Relaxed structures from a DFT study of cyclo[CH2CH2CH2CH2CH2CH2CH2CH] adsorbed on Ir(111)

They can include metastable forms and reference structures, such as a clean host or a free molecule. Learned potentials proposed many of the starting structures, and made any amorphous part.

A slab (C8H15Ir96), relaxed in rev-vdW-DF2 with the first 64 atoms held:
119
Lattice="10.9144 0 0 -5.4572 9.4522 0 0 0 30" pbc="T T F"
Ir 1.364 0.788 6
Ir 4.093 0.788 6
Ir 6.822 0.788 6
Ir 9.55 0.788 6
Ir 0 3.151 6
Ir 2.729 3.151 6
Ir 5.457 3.151 6
Ir 8.186 3.151 6
Ir -1.364 5.514 6
Ir 1.364 5.514 6
Ir 4.093 5.514 6
Ir 6.822 5.514 6
Ir -2.729 7.877 6
Ir 0 7.877 6
Ir 2.729 7.877 6
Ir 5.457 7.877 6
Ir 0 0 8.228
Ir 2.729 0 8.228
Ir 5.457 0 8.228
Ir 8.186 0 8.228
Ir -1.364 2.363 8.228
Ir 1.364 2.363 8.228
Ir 4.093 2.363 8.228
Ir 6.822 2.363 8.228
Ir -2.729 4.726 8.228
Ir 0 4.726 8.228
Ir 2.729 4.726 8.228
Ir 5.457 4.726 8.228
Ir -4.093 7.089 8.228
Ir -1.364 7.089 8.228
Ir 1.364 7.089 8.228
Ir 4.093 7.089 8.228
Ir 0 1.575 10.456
Ir 2.729 1.575 10.456
Ir 5.457 1.575 10.456
Ir 8.186 1.575 10.456
Ir -1.364 3.938 10.456
Ir 1.364 3.938 10.456
Ir 4.093 3.938 10.456
Ir 6.822 3.938 10.456
Ir -2.729 6.301 10.456
Ir 0 6.301 10.456
Ir 2.729 6.301 10.456
Ir 5.457 6.301 10.456
Ir -4.093 8.665 10.456
Ir -1.364 8.665 10.456
Ir 1.364 8.665 10.456
Ir 4.093 8.665 10.456
Ir 1.364 0.788 12.684
Ir 4.093 0.788 12.684
Ir 6.822 0.788 12.684
Ir 9.55 0.788 12.684
Ir 0 3.151 12.684
Ir 2.729 3.151 12.684
Ir 5.457 3.151 12.684
Ir 8.186 3.151 12.684
Ir -1.364 5.514 12.684
Ir 1.364 5.514 12.684
Ir 4.093 5.514 12.684
Ir 6.822 5.514 12.684
Ir -2.729 7.877 12.684
Ir 0 7.877 12.684
Ir 2.729 7.877 12.684
Ir 5.457 7.877 12.684
Ir 8.193 0 14.9
Ir -1.357 2.356 14.909
Ir 1.367 2.356 14.897
Ir 4.094 2.355 14.901
Ir 6.825 2.362 14.896
Ir -2.727 4.73 14.902
Ir 0.003 4.723 14.897
Ir 2.735 4.724 14.897
Ir 5.465 4.729 14.899
Ir -4.088 7.103 14.914
Ir -1.366 7.091 14.901
Ir 1.367 7.088 14.9
Ir 4.102 7.088 14.896
Ir -5.442 9.441 14.915
Ir -2.737 9.442 14.923
Ir -0.003 9.449 14.909
Ir -0.002 1.581 17.081
Ir 2.748 1.59 17.073
Ir 5.473 1.578 17.08
Ir 8.19 1.57 17.084
Ir -1.354 3.935 17.084
Ir 1.378 3.94 17.077
Ir 4.107 3.935 17.087
Ir 6.833 3.933 17.082
Ir -2.718 6.283 17.078
Ir 0.017 6.286 17.079
Ir 2.739 6.293 17.082
Ir 5.459 6.292 17.076
Ir -1.337 8.656 17.092
Ir 1.385 8.657 17.081
Ir 4.089 8.65 17.073
Ir -4.077 8.666 17.241
H -1.291 8.565 19.116
H 0.184 1.159 19.377
C -4.194 8.755 19.389
H 1.92 1.377 19.578
H 5.764 8.223 19.555
H -3.101 6.928 19.697
C 1.081 0.731 19.896
C -3.121 7.95 20.125
H 3.852 1.191 20.213
C -1.693 8.468 20.178
H -1.057 7.669 20.598
C 4.07 0.342 20.882
H 5.161 0.375 21.036
H -3.469 7.81 21.168
C 0.874 0.873 21.424
H 0.036 1.568 21.595
H 2.354 2.398 21.759
H -4.906 9.358 21.848
C 3.356 0.552 22.234
C 2.088 1.415 22.188
H -2.327 9.028 22.7
H 4.059 1.05 22.92
H 1.772 1.613 23.227

A slab (C8H15Ir96), relaxed in rev-vdW-DF2 with the first 64 atoms held:
119
Lattice="10.9144 0 0 -5.4572 9.4522 0 0 0 30" pbc="T T F"
Ir 1.364 0.788 6
Ir 4.093 0.788 6
Ir 6.822 0.788 6
Ir 9.55 0.788 6
Ir 0 3.151 6
Ir 2.729 3.151 6
Ir 5.457 3.151 6
Ir 8.186 3.151 6
Ir -1.364 5.514 6
Ir 1.364 5.514 6
Ir 4.093 5.514 6
Ir 6.822 5.514 6
Ir -2.729 7.877 6
Ir 0 7.877 6
Ir 2.729 7.877 6
Ir 5.457 7.877 6
Ir 0 0 8.228
Ir 2.729 0 8.228
Ir 5.457 0 8.228
Ir 8.186 0 8.228
Ir -1.364 2.363 8.228
Ir 1.364 2.363 8.228
Ir 4.093 2.363 8.228
Ir 6.822 2.363 8.228
Ir -2.729 4.726 8.228
Ir 0 4.726 8.228
Ir 2.729 4.726 8.228
Ir 5.457 4.726 8.228
Ir -4.093 7.089 8.228
Ir -1.364 7.089 8.228
Ir 1.364 7.089 8.228
Ir 4.093 7.089 8.228
Ir 0 1.575 10.456
Ir 2.729 1.575 10.456
Ir 5.457 1.575 10.456
Ir 8.186 1.575 10.456
Ir -1.364 3.938 10.456
Ir 1.364 3.938 10.456
Ir 4.093 3.938 10.456
Ir 6.822 3.938 10.456
Ir -2.729 6.301 10.456
Ir 0 6.301 10.456
Ir 2.729 6.301 10.456
Ir 5.457 6.301 10.456
Ir -4.093 8.665 10.456
Ir -1.364 8.665 10.456
Ir 1.364 8.665 10.456
Ir 4.093 8.665 10.456
Ir 1.364 0.788 12.684
Ir 4.093 0.788 12.684
Ir 6.822 0.788 12.684
Ir 9.55 0.788 12.684
Ir 0 3.151 12.684
Ir 2.729 3.151 12.684
Ir 5.457 3.151 12.684
Ir 8.186 3.151 12.684
Ir -1.364 5.514 12.684
Ir 1.364 5.514 12.684
Ir 4.093 5.514 12.684
Ir 6.822 5.514 12.684
Ir -2.729 7.877 12.684
Ir 0 7.877 12.684
Ir 2.729 7.877 12.684
Ir 5.457 7.877 12.684
Ir 0.007 0.016 14.915
Ir 2.729 0 14.895
Ir 8.196 0.001 14.899
Ir 1.354 2.349 14.915
Ir -1.35 2.355 14.929
Ir 4.091 2.36 14.898
Ir 6.833 2.36 14.91
Ir -2.72 4.718 14.91
Ir 0.005 4.717 14.899
Ir 2.73 4.717 14.899
Ir 5.461 4.724 14.895
Ir -4.091 7.092 14.898
Ir -1.361 7.086 14.899
Ir 1.372 7.085 14.893
Ir 4.102 7.093 14.899
Ir 0.005 9.451 14.899
Ir 2.754 1.563 17.076
Ir 5.462 1.565 17.082
Ir 8.18 1.566 17.091
Ir -1.359 3.948 17.091
Ir 1.391 3.938 17.073
Ir 4.106 3.932 17.08
Ir 6.815 3.942 17.081
Ir -2.718 6.303 17.082
Ir 0.017 6.304 17.075
Ir 2.742 6.294 17.086
Ir 5.469 6.293 17.08
Ir -4.069 8.649 17.076
Ir 1.37 8.649 17.075
Ir 4.107 8.641 17.073
Ir -1.351 8.657 17.083
Ir 0.01 1.569 17.252
H 8.347 1.822 19.159
H -1.497 3.675 19.158
C 0.099 1.518 19.423
H 1.049 0.97 19.545
H 1.213 3.341 19.585
H 4.535 9.094 19.585
H 7.817 0.261 19.806
H -0.41 4.916 19.804
C 8.476 1.112 20.036
C -0.818 3.92 20.035
C 9.933 0.639 20.069
C 0.32 2.894 20.069
H 6.974 2.315 21.012
H -2.612 4.618 21.01
H 10.228 0.463 21.124
H 0.62 2.726 21.124
C 7.915 1.805 21.286
C -1.699 4.059 21.285
H 7.629 1.008 21.996
C 8.833 2.778 22.024
H -1.152 4.707 21.994
H -1.167 2.25 22.342
H 8.327 3.071 22.959

A slab (C8H15Ir96), relaxed in rev-vdW-DF2 with the first 64 atoms held:
119
Lattice="10.9144 0 0 -5.4572 9.4522 0 0 0 30" pbc="T T F"
Ir 1.364 0.788 6
Ir 4.093 0.788 6
Ir 6.822 0.788 6
Ir 9.55 0.788 6
Ir 0 3.151 6
Ir 2.729 3.151 6
Ir 5.457 3.151 6
Ir 8.186 3.151 6
Ir -1.364 5.514 6
Ir 1.364 5.514 6
Ir 4.093 5.514 6
Ir 6.822 5.514 6
Ir -2.729 7.877 6
Ir 0 7.877 6
Ir 2.729 7.877 6
Ir 5.457 7.877 6
Ir 0 0 8.228
Ir 2.729 0 8.228
Ir 5.457 0 8.228
Ir 8.186 0 8.228
Ir -1.364 2.363 8.228
Ir 1.364 2.363 8.228
Ir 4.093 2.363 8.228
Ir 6.822 2.363 8.228
Ir -2.729 4.726 8.228
Ir 0 4.726 8.228
Ir 2.729 4.726 8.228
Ir 5.457 4.726 8.228
Ir -4.093 7.089 8.228
Ir -1.364 7.089 8.228
Ir 1.364 7.089 8.228
Ir 4.093 7.089 8.228
Ir 0 1.575 10.456
Ir 2.729 1.575 10.456
Ir 5.457 1.575 10.456
Ir 8.186 1.575 10.456
Ir -1.364 3.938 10.456
Ir 1.364 3.938 10.456
Ir 4.093 3.938 10.456
Ir 6.822 3.938 10.456
Ir -2.729 6.301 10.456
Ir 0 6.301 10.456
Ir 2.729 6.301 10.456
Ir 5.457 6.301 10.456
Ir -4.093 8.665 10.456
Ir -1.364 8.665 10.456
Ir 1.364 8.665 10.456
Ir 4.093 8.665 10.456
Ir 1.364 0.788 12.684
Ir 4.093 0.788 12.684
Ir 6.822 0.788 12.684
Ir 9.55 0.788 12.684
Ir 0 3.151 12.684
Ir 2.729 3.151 12.684
Ir 5.457 3.151 12.684
Ir 8.186 3.151 12.684
Ir -1.364 5.514 12.684
Ir 1.364 5.514 12.684
Ir 4.093 5.514 12.684
Ir 6.822 5.514 12.684
Ir -2.729 7.877 12.684
Ir 0 7.877 12.684
Ir 2.729 7.877 12.684
Ir 5.457 7.877 12.684
Ir 2.739 0 14.898
Ir 5.462 0.013 14.918
Ir 8.184 -0.001 14.895
Ir 1.377 2.357 14.913
Ir 4.114 2.353 14.922
Ir 6.815 2.352 14.916
Ir 9.548 2.358 14.903
Ir 0.003 4.721 14.894
Ir 2.736 4.716 14.906
Ir 5.461 4.718 14.898
Ir 8.183 4.715 14.908
Ir -4.086 7.086 14.894
Ir -1.356 7.088 14.893
Ir 1.365 7.089 14.897
Ir 4.095 7.087 14.897
Ir -5.453 9.451 14.9
Ir 0.003 1.565 17.086
Ir 2.727 1.569 17.092
Ir 8.206 1.559 17.079
Ir -1.347 3.931 17.081
Ir 1.363 3.938 17.082
Ir 4.095 3.948 17.087
Ir 6.836 3.941 17.085
Ir -2.716 6.297 17.084
Ir 0.01 6.292 17.078
Ir 2.739 6.298 17.08
Ir 5.468 6.311 17.073
Ir -1.366 8.635 17.064
Ir 1.387 8.639 17.074
Ir -4.086 8.652 17.079
Ir 4.103 8.657 17.084
Ir 5.468 1.555 17.241
H 6.597 3.963 19.118
H 3.229 1.689 19.167
H 4.126 3.913 19.262
H 5.775 0.257 19.439
C 5.405 1.297 19.39
H 7.442 1.713 19.801
C 3.954 1.241 19.921
H 3.656 0.18 19.95
C 6.468 2.077 20.181
C 6.553 3.597 20.194
H 3.578 5.275 20.227
C 4.052 4.286 20.326
H 2.14 3.341 20.572
H 7.538 3.882 20.598
H 5.784 5.481 20.821
C 5.473 4.426 20.887
C 3.115 3.361 21.093
H 6.422 1.73 21.234
C 3.61 1.922 21.256
H 2.817 1.338 21.749
H 4.479 1.886 21.934
H 5.47 4.175 21.965
H 2.927 3.798 22.09

A slab (C8H15Ir96), relaxed in rev-vdW-DF2 with the first 64 atoms held:
119
Lattice="10.9144 0 0 -5.4572 9.4522 0 0 0 30" pbc="T T F"
Ir 1.364 0.788 6
Ir 4.093 0.788 6
Ir 6.822 0.788 6
Ir 9.55 0.788 6
Ir 0 3.151 6
Ir 2.729 3.151 6
Ir 5.457 3.151 6
Ir 8.186 3.151 6
Ir -1.364 5.514 6
Ir 1.364 5.514 6
Ir 4.093 5.514 6
Ir 6.822 5.514 6
Ir -2.729 7.877 6
Ir 0 7.877 6
Ir 2.729 7.877 6
Ir 5.457 7.877 6
Ir 0 0 8.228
Ir 2.729 0 8.228
Ir 5.457 0 8.228
Ir 8.186 0 8.228
Ir -1.364 2.363 8.228
Ir 1.364 2.363 8.228
Ir 4.093 2.363 8.228
Ir 6.822 2.363 8.228
Ir -2.729 4.726 8.228
Ir 0 4.726 8.228
Ir 2.729 4.726 8.228
Ir 5.457 4.726 8.228
Ir -4.093 7.089 8.228
Ir -1.364 7.089 8.228
Ir 1.364 7.089 8.228
Ir 4.093 7.089 8.228
Ir 0 1.575 10.456
Ir 2.729 1.575 10.456
Ir 5.457 1.575 10.456
Ir 8.186 1.575 10.456
Ir -1.364 3.938 10.456
Ir 1.364 3.938 10.456
Ir 4.093 3.938 10.456
Ir 6.822 3.938 10.456
Ir -2.729 6.301 10.456
Ir 0 6.301 10.456
Ir 2.729 6.301 10.456
Ir 5.457 6.301 10.456
Ir -4.093 8.665 10.456
Ir -1.364 8.665 10.456
Ir 1.364 8.665 10.456
Ir 4.093 8.665 10.456
Ir 1.364 0.788 12.684
Ir 4.093 0.788 12.684
Ir 6.822 0.788 12.684
Ir 9.55 0.788 12.684
Ir 0 3.151 12.684
Ir 2.729 3.151 12.684
Ir 5.457 3.151 12.684
Ir 8.186 3.151 12.684
Ir -1.364 5.514 12.684
Ir 1.364 5.514 12.684
Ir 4.093 5.514 12.684
Ir 6.822 5.514 12.684
Ir -2.729 7.877 12.684
Ir 0 7.877 12.684
Ir 2.729 7.877 12.684
Ir 5.457 7.877 12.684
Ir 5.461 -0.001 14.897
Ir -1.362 2.361 14.898
Ir 1.371 2.359 14.896
Ir 4.102 2.367 14.9
Ir 6.823 2.366 14.9
Ir -2.729 4.725 14.895
Ir 0.006 4.725 14.899
Ir 2.739 4.727 14.901
Ir 5.464 4.741 14.915
Ir -1.365 7.087 14.899
Ir 1.374 7.087 14.909
Ir 4.108 7.081 14.924
Ir 6.813 7.076 14.915
Ir -5.451 9.445 14.896
Ir -2.729 9.443 14.905
Ir 2.734 9.446 14.903
Ir 0.012 1.577 17.077
Ir 2.744 1.572 17.087
Ir 5.469 1.569 17.081
Ir 8.198 1.573 17.083
Ir -1.353 3.932 17.083
Ir 1.37 3.922 17.077
Ir 4.105 3.92 17.077
Ir 6.842 3.926 17.078
Ir -2.7 6.287 17.074
Ir 0.005 6.293 17.082
Ir 2.725 6.292 17.092
Ir -4.069 8.669 17.077
Ir -1.347 8.659 17.082
Ir 1.369 8.668 17.083
Ir 4.095 8.68 17.075
Ir 5.464 6.306 17.241
H 2.676 6.195 19.113
C 5.584 6.392 19.392
H -4.244 8.244 19.386
H 6.538 5.858 19.559
H 4.935 8.47 19.575
H 4.487 4.567 19.698
C 5.77 7.82 19.899
C 4.508 5.59 20.125
C 3.079 6.109 20.176
H 3 8.284 20.197
H 2.444 5.313 20.604
C 2.773 7.44 20.869
H 1.682 7.478 21.015
H 4.853 5.45 21.17
C 5.967 7.964 21.428
H -4.108 8.656 21.603
H 9.948 0.044 21.749
H 6.283 6.997 21.857
C 3.479 7.654 22.225
C 4.751 8.513 22.184
H 3.699 6.679 22.697
H 2.773 8.157 22.904
H 5.061 8.713 23.224
